Relaxed surfaces of Al2MgSiN4 (Pmn21)

Miller indices refer to the conventional cell with roughly a = 6.3 Å, b = 5.3 Å, c = 5.0 Å. A slab's termination, or an adsorbate's site, needn't be the most stable one. Unless it was free, the lattice is the bulk crystal's, which may come from another functional.

A (230) slab (28 Al, 14 Mg, 56 N and 14 Si atoms), relaxed in r2SCAN+rVV10:
112
Lattice="4.9755 0 0 0 21.7406 0 0 0 25.1684" pbc="T T F"
Mg 2.471 7.774 7.182
N 3.229 0.624 7.317
N 0.61 2.235 7.265
N 3.105 5.888 7.261
N 0.465 7.856 7.298
Al 2.398 2.218 7.421
Al 4.858 6.165 7.417
Si 4.86 0.761 7.543
N 0.722 4.975 8.542
N 3.075 3.4 8.617
Si 2.472 5.067 8.601
Mg 0 19.384 8.649
N 2.938 19.434 8.621
N 0.618 21.446 8.606
Al 4.955 3.296 8.721
Si 0.019 8.743 8.703
Mg 2.508 15.977 8.734
Al 2.521 21.177 8.679
N 3.224 8.782 8.828
N 0.621 10.353 8.802
N 3.122 14.063 8.8
N 0.481 16.034 8.851
Al 2.399 10.403 8.959
Al 4.879 14.327 8.952
N 0.738 13.117 10.063
Si 2.488 13.227 10.135
N 2.894 5.854 10.15
Al 2.48 7.725 10.249
N 0.597 7.916 10.173
Al 0.003 11.415 10.206
N 3.1 11.557 10.153
Al 2.512 18.622 10.212
N 3.079 0.34 10.315
Al 4.959 0.466 10.299
Mg 2.528 2.309 10.346
Mg 0.05 5.939 10.284
Si 0.013 16.84 10.307
N 0.398 2.368 10.362
N 3.238 16.904 10.423
N 0.626 18.473 10.363
N 0.735 21.197 11.638
N 2.907 13.984 11.691
N 0.619 16.036 11.746
N 3.104 19.642 11.73
Al 2.484 4.997 11.803
Al 0.002 8.67 11.782
Mg 0.058 14.063 11.817
Al 2.5 15.863 11.797
Al 0.003 19.455 11.818
Si 2.483 21.245 11.751
Si 4.954 3.2 11.884
N 0.603 4.828 11.916
N 3.087 8.488 11.873
N 0.412 10.522 11.911
Mg 2.536 10.502 11.855
N 3.21 3.276 12.002
N 0.723 7.594 13.166
N 2.9 0.348 13.258
Mg 0.049 0.368 13.313
N 0.599 2.382 13.295
N 3.091 6.042 13.253
Si 2.466 7.671 13.284
Al 2.489 2.2 13.387
Al 4.972 5.874 13.365
Si 4.97 11.366 13.417
N 0.616 12.969 13.439
Al 2.491 13.156 13.35
N 3.107 16.575 13.422
Al 0.012 16.748 13.372
Mg 2.546 18.548 13.351
N 3.223 11.414 13.53
N 0.419 18.627 13.477
N 0.75 15.707 14.745
N 2.886 8.503 14.807
Mg 0.04 8.562 14.822
N 3.114 14.138 14.806
Al 4.968 3.145 14.919
Mg 2.538 4.932 14.884
Al 2.472 10.404 14.869
N 0.592 10.53 14.854
Si 2.5 15.771 14.861
N 3.085 2.954 14.995
N 0.406 5.016 15.018
Al 0.025 13.989 14.957
Si 0.001 19.384 15.033
N 0.613 21.053 15.015
Al 2.491 21.196 14.963
N 3.226 19.494 15.106
Al 4.887 0.467 16.209
Al 2.392 18.284 16.217
N 0.736 2.088 16.34
N 2.969 16.577 16.318
N 3.109 0.517 16.366
Al 2.468 7.574 16.447
Mg 0.02 16.634 16.434
N 0.634 18.548 16.369
Si 2.507 2.128 16.465
Al 0.033 11.434 16.489
N 0.45 13.177 16.547
Mg 2.488 13.227 16.519
Si 4.96 5.804 16.567
N 3.21 5.895 16.626
N 0.587 7.471 16.552
N 3.105 11.165 16.562
Si 2.372 10.11 17.625
Al 4.886 8.653 17.747
Al 2.371 4.706 17.751
N 2.952 3.014 17.871
N 0.618 4.983 17.908
N 3.098 8.635 17.903
N 0.742 10.247 17.852
Mg 4.958 3.097 17.987

A (230) slab (28 Al, 14 Mg, 56 N and 14 Si atoms), relaxed in r2SCAN+rVV10:
112
Lattice="4.9755 0 0 0 21.7406 0 0 0 26.6974" pbc="T T F"
N 3.13 0.411 7.222
Mg 2.488 2.274 7.165
N 0.484 2.369 7.284
Al 4.88 0.665 7.36
N 0.756 21.198 8.473
Si 2.525 21.247 8.531
Si 0.027 3.252 8.679
Mg 2.476 10.363 8.732
N 3.117 19.655 8.657
N 3.235 3.299 8.809
N 0.621 4.875 8.799
N 3.117 8.496 8.831
N 0.471 10.456 8.855
Al 4.86 19.663 8.892
Al 2.399 4.897 8.971
Al 4.873 8.754 8.98
N 2.896 0.381 10.107
N 0.734 7.589 10.118
Mg 0.066 0.473 10.229
Al 2.492 2.222 10.22
N 0.61 2.445 10.153
Al 0.001 5.876 10.234
N 3.096 6.031 10.2
Si 2.482 7.677 10.175
Mg 2.519 18.532 10.172
Si 0.02 11.335 10.255
N 0.613 12.961 10.328
N 0.446 18.604 10.331
N 3.226 11.383 10.384
N 3.106 16.632 10.374
Al 2.389 12.986 10.49
Al 4.853 16.847 10.484
N 0.731 15.703 11.606
N 2.9 8.478 11.728
N 0.598 10.54 11.74
Al 4.967 13.981 11.742
N 3.089 14.143 11.692
Si 2.481 15.792 11.7
Al 2.502 21.224 11.728
Al 0.005 3.151 11.771
Mg 0.058 8.539 11.849
Al 2.481 10.327 11.811
N 3.096 2.977 11.854
N 0.414 5.016 11.931
Mg 2.535 4.96 11.894
N 3.215 19.492 11.948
Si 4.95 19.451 11.865
N 0.61 21.06 11.855
N 0.733 2.07 13.132
N 3.099 0.51 13.201
Al 0.001 0.355 13.32
Si 2.478 2.138 13.257
Mg 0.041 16.613 13.322
N 2.883 16.556 13.262
Al 2.495 18.438 13.333
N 0.599 18.606 13.256
Si 4.966 5.831 13.441
Al 2.489 7.615 13.378
N 3.087 11.104 13.442
Al 0.007 11.271 13.365
Mg 2.529 13.097 13.376
N 0.396 13.154 13.435
N 0.611 7.459 13.497
N 3.221 5.899 13.565
N 0.727 10.218 14.749
Mg 0.048 3.009 14.804
N 2.902 2.953 14.767
N 0.608 4.992 14.844
N 3.098 8.65 14.842
Si 2.462 10.259 14.833
Mg 2.546 21.171 14.849
Al 2.493 4.818 14.926
Al 4.969 19.382 14.886
Al 0.014 8.486 14.969
Si 4.969 13.918 14.997
N 0.601 15.567 15.005
Al 2.479 15.729 14.955
N 3.086 19.17 14.958
N 0.413 21.232 14.969
N 3.219 14.007 15.091
Al 2.366 12.863 16.214
Al 4.877 16.724 16.208
N 0.618 13.078 16.323
N 0.738 18.327 16.313
N 2.933 11.106 16.366
N 3.101 16.749 16.37
Si 2.508 18.375 16.442
Si 4.97 0.292 16.522
N 0.609 1.938 16.497
Al 2.488 2.093 16.463
N 3.098 5.524 16.545
Al 0.004 5.748 16.477
Mg 2.554 7.496 16.468
Mg 0.031 11.178 16.525
N 3.222 0.38 16.579
N 0.408 7.588 16.591
Al 4.886 3.073 17.726
Al 2.385 20.956 17.717
Al 2.372 10.047 17.806
N 2.959 19.254 17.842
N 3.109 3.094 17.899
N 0.747 4.67 17.889
N 0.63 21.214 17.866
Si 2.515 4.717 18.018
N 0.629 10.055 18.041
Mg 4.964 19.347 17.965
Si 0.037 8.463 18.166
N 3.244 8.511 18.224
Al 2.392 7.304 19.337
N 2.972 5.6 19.414
Mg 0 5.695 19.532
N 0.642 7.558 19.475

A (110) slab (20 Al, 10 Mg, 40 N and 10 Si atoms), relaxed in r2SCAN+rVV10 with the first 32 atoms held:
80
Lattice="4.9755 0 0 0 8.2622 0 0 0 33.9569" pbc="T T F"
N 0.722 2.734 13.098
Si 2.467 2.817 13.197
N 3.088 1.212 13.467
Al 4.97 1.076 13.595
N 0.601 5.922 14.154
Al 2.483 5.772 14.266
N 2.899 3.919 14.505
Mg 0.043 3.985 14.583
Mg 2.531 0.46 15.303
N 0.412 0.526 15.381
Al 4.97 6.936 15.62
N 3.088 6.786 15.732
Al 2.483 3.37 16.29
N 0.601 3.234 16.419
Si 4.955 1.628 16.689
N 3.21 1.712 16.787
N 0.722 6.165 17.169
Si 2.467 6.248 17.268
N 3.088 4.642 17.538
Al 4.97 4.506 17.667
N 0.601 1.09 18.225
Al 2.483 0.94 18.337
N 2.899 7.35 18.576
Mg 0.043 7.416 18.654
Mg 2.531 3.891 19.374
N 0.412 3.957 19.452
Al 4.97 2.104 19.691
N 3.088 1.954 19.803
Al 2.483 6.8 20.362
N 0.601 6.664 20.49
Si 4.955 5.059 20.76
N 3.21 5.142 20.859
Mg 2.475 1.769 7.168
N 0.469 1.879 7.266
N 3.114 8.204 7.593
Al 4.87 0.227 7.692
N 0.616 4.615 8.272
Al 2.393 4.675 8.431
Si 0.019 3.004 8.481
N 3.226 3.073 8.597
N 0.73 7.543 9.022
Si 2.478 7.647 9.065
N 3.091 6.032 9.404
Al 4.97 5.887 9.472
N 0.597 2.486 10.082
Al 2.48 2.298 10.194
N 2.896 0.459 10.438
Mg 0.051 0.545 10.537
Mg 2.528 5.302 11.273
N 0.407 5.363 11.299
Al 4.974 3.503 11.537
N 3.085 3.35 11.648
Al 2.483 8.199 12.221
N 0.604 8.062 12.358
Si 4.957 6.457 12.615
N 3.214 6.547 12.726
N 0.726 1.329 21.231
Si 2.47 1.419 21.342
N 3.092 8.077 21.599
Al 4.971 7.94 21.736
N 0.598 4.526 22.309
Al 2.486 4.373 22.42
N 2.894 2.513 22.658
Mg 0.04 2.574 22.684
Mg 2.539 7.331 23.42
N 0.409 7.417 23.519
Al 4.968 5.578 23.763
N 3.085 5.39 23.874
Al 2.483 1.989 24.485
N 0.604 1.844 24.553
Si 4.966 0.229 24.892
N 3.218 0.333 24.935
N 0.738 4.803 25.36
Al 4.88 3.201 25.526
Si 2.507 4.872 25.476
N 3.104 3.261 25.685
Al 2.382 7.649 26.265
N 0.626 7.934 26.364
N 2.957 5.997 26.691
Mg 4.963 6.107 26.789
